Relaxed structures from a DFT study of one impact of a neutral 25 eV Cl atom on bare monoclinic HfO2(-111); incident along the normal, aimed at a point 0.1 Å from the highest Hf atom, on a line that passes 1.69 Å from O at the top and 0.10 Å from Hf 0.9 Å below the top

They can include metastable forms, forms that only their symmetry keeps from distorting, and reference structures, such as a clean host or a free molecule. Many lattices were held, and may come from another functional. Learned potentials proposed many of the starting structures, and made any amorphous part.

A slab after an impact (48 Hf and 96 O atoms), relaxed in r2SCAN with the first 27 atoms held:
144
Lattice="11.8704 0 0 -4.9449 11.0328 0 0 0 26" pbc="T T F"
O 7.925 3.174 2
O 2.319 6.852 2
O -3.286 10.529 2
O 10.59 0.416 2.448
O 4.985 4.093 2.448
O -0.62 7.771 2.448
O 4.385 0.5 2.553
O -1.22 4.177 2.553
O 5.045 7.855 2.553
O 8.164 0.628 2.949
Hf 9.442 2.306 2.904
O 2.559 4.306 2.949
Hf 3.837 5.984 2.904
O -3.046 7.983 2.949
Hf -1.768 9.662 2.904
O 1.771 1.988 3.136
O 8.036 5.665 3.136
O 2.431 9.343 3.136
Hf 3.791 2.556 3.16
Hf -1.815 6.234 3.16
Hf 4.451 9.911 3.16
Hf 6.25 0.095 3.445
Hf 0.579 0.316 3.425
Hf 0.645 3.773 3.445
Hf 6.844 3.994 3.425
Hf 6.911 7.45 3.445
Hf 1.239 7.671 3.425
O 5.831 2.094 3.952
O 0.225 5.772 3.952
O 6.491 9.449 3.951
O -0.578 2.207 4.154
O 5.688 5.886 4.155
O 0.082 9.563 4.155
O 8.532 3.079 4.494
O 2.927 6.758 4.494
O -2.679 10.434 4.495
O 3.719 2.876 5.132
O -1.888 6.555 5.132
O 4.378 10.232 5.134
O 6.638 0.151 5.51
O 1.032 3.828 5.509
O 7.296 7.508 5.51
O 0.239 0.267 5.723
O 6.505 3.945 5.723
O 0.899 7.624 5.723
Hf 5.481 2.021 6.065
Hf -0.126 5.699 6.065
Hf 6.14 9.376 6.064
O 4.223 0.412 6.28
Hf -0.278 2.239 6.287
O -1.383 4.089 6.282
Hf 5.988 5.917 6.287
O 4.884 7.766 6.281
Hf 0.382 9.595 6.287
O 9.645 1.666 6.548
Hf 8.53 3.483 6.493
O 4.041 5.344 6.54
Hf 2.926 7.161 6.492
Hf -2.68 10.84 6.494
O -1.565 9.024 6.554
Hf 8.389 0.088 6.774
Hf 2.785 3.768 6.77
Hf -2.822 7.446 6.772
O 1.786 1.81 7.083
O 8.05 5.486 7.085
O 2.445 9.162 7.086
O 7.228 1.921 7.289
O 1.626 5.599 7.285
O -3.984 9.276 7.289
O 4.495 2.89 7.632
O -1.112 6.574 7.627
O 5.156 10.242 7.635
O -0.272 2.578 8.339
O 5.996 6.266 8.341
O 0.393 9.945 8.339
O 8.845 3.558 8.697
O 3.243 7.233 8.7
O -2.364 10.916 8.698
O 2.436 3.672 8.897
O -3.174 7.346 8.9
O 3.093 11.025 8.901
Hf 1.436 1.715 9.207
Hf 7.701 5.391 9.209
Hf 2.095 9.07 9.209
O 0.193 0.139 9.51
Hf 7.561 1.987 9.502
O 6.456 3.817 9.509
Hf 1.953 5.665 9.499
O 0.852 7.496 9.509
Hf -3.649 9.343 9.502
O 5.599 1.397 9.712
Hf 4.5 3.241 9.681
O -0.012 5.071 9.658
Hf -1.106 6.92 9.678
O 6.259 8.751 9.717
Hf 5.161 10.598 9.684
Hf -1.258 3.457 9.898
Hf 5.007 7.134 9.905
Hf -0.599 10.812 9.902
O 9.592 1.536 10.23
O 3.985 5.211 10.238
O -1.619 8.891 10.224
O 3.198 1.653 10.445
O 9.465 5.328 10.443
O 3.856 9.007 10.446
O 0.521 2.656 10.826
O 6.782 6.319 10.83
O 1.177 10.003 10.828
O 7.533 2.279 11.517
O 1.914 5.941 11.516
O -3.677 9.632 11.517
O 4.771 3.269 11.819
O -0.836 6.948 11.813
O 5.434 10.629 11.819
O 10.25 3.355 12.005
O 4.645 7.032 12.01
O -0.962 10.708 12.007
Hf 3.566 1.691 12.509
Hf -2.04 5.37 12.509
Hf 4.225 9.049 12.51
Hf 9.238 1.461 12.584
Hf 3.632 5.135 12.578
Hf -1.975 8.819 12.583
O 1.622 1.122 12.849
Hf 0.423 2.899 12.802
Hf 6.69 6.577 12.804
Hf 1.083 10.253 12.803
O 7.889 4.8 12.858
O 2.283 8.477 12.854
O 2.463 3.442 12.977
O -3.143 7.126 12.978
O 3.121 10.802 12.976
Hf 6.627 3.146 13.081
Hf 1.019 6.823 13.08
Hf -4.585 10.503 13.078
O 5.416 1.282 13.421
O -0.191 4.961 13.421
O 6.077 8.642 13.425
O 11.109 1.376 13.566
O 5.502 5.05 13.564
O -0.104 8.728 13.566
O 8.164 2.329 14
O 2.562 6.007 13.993
O -3.05 9.683 14
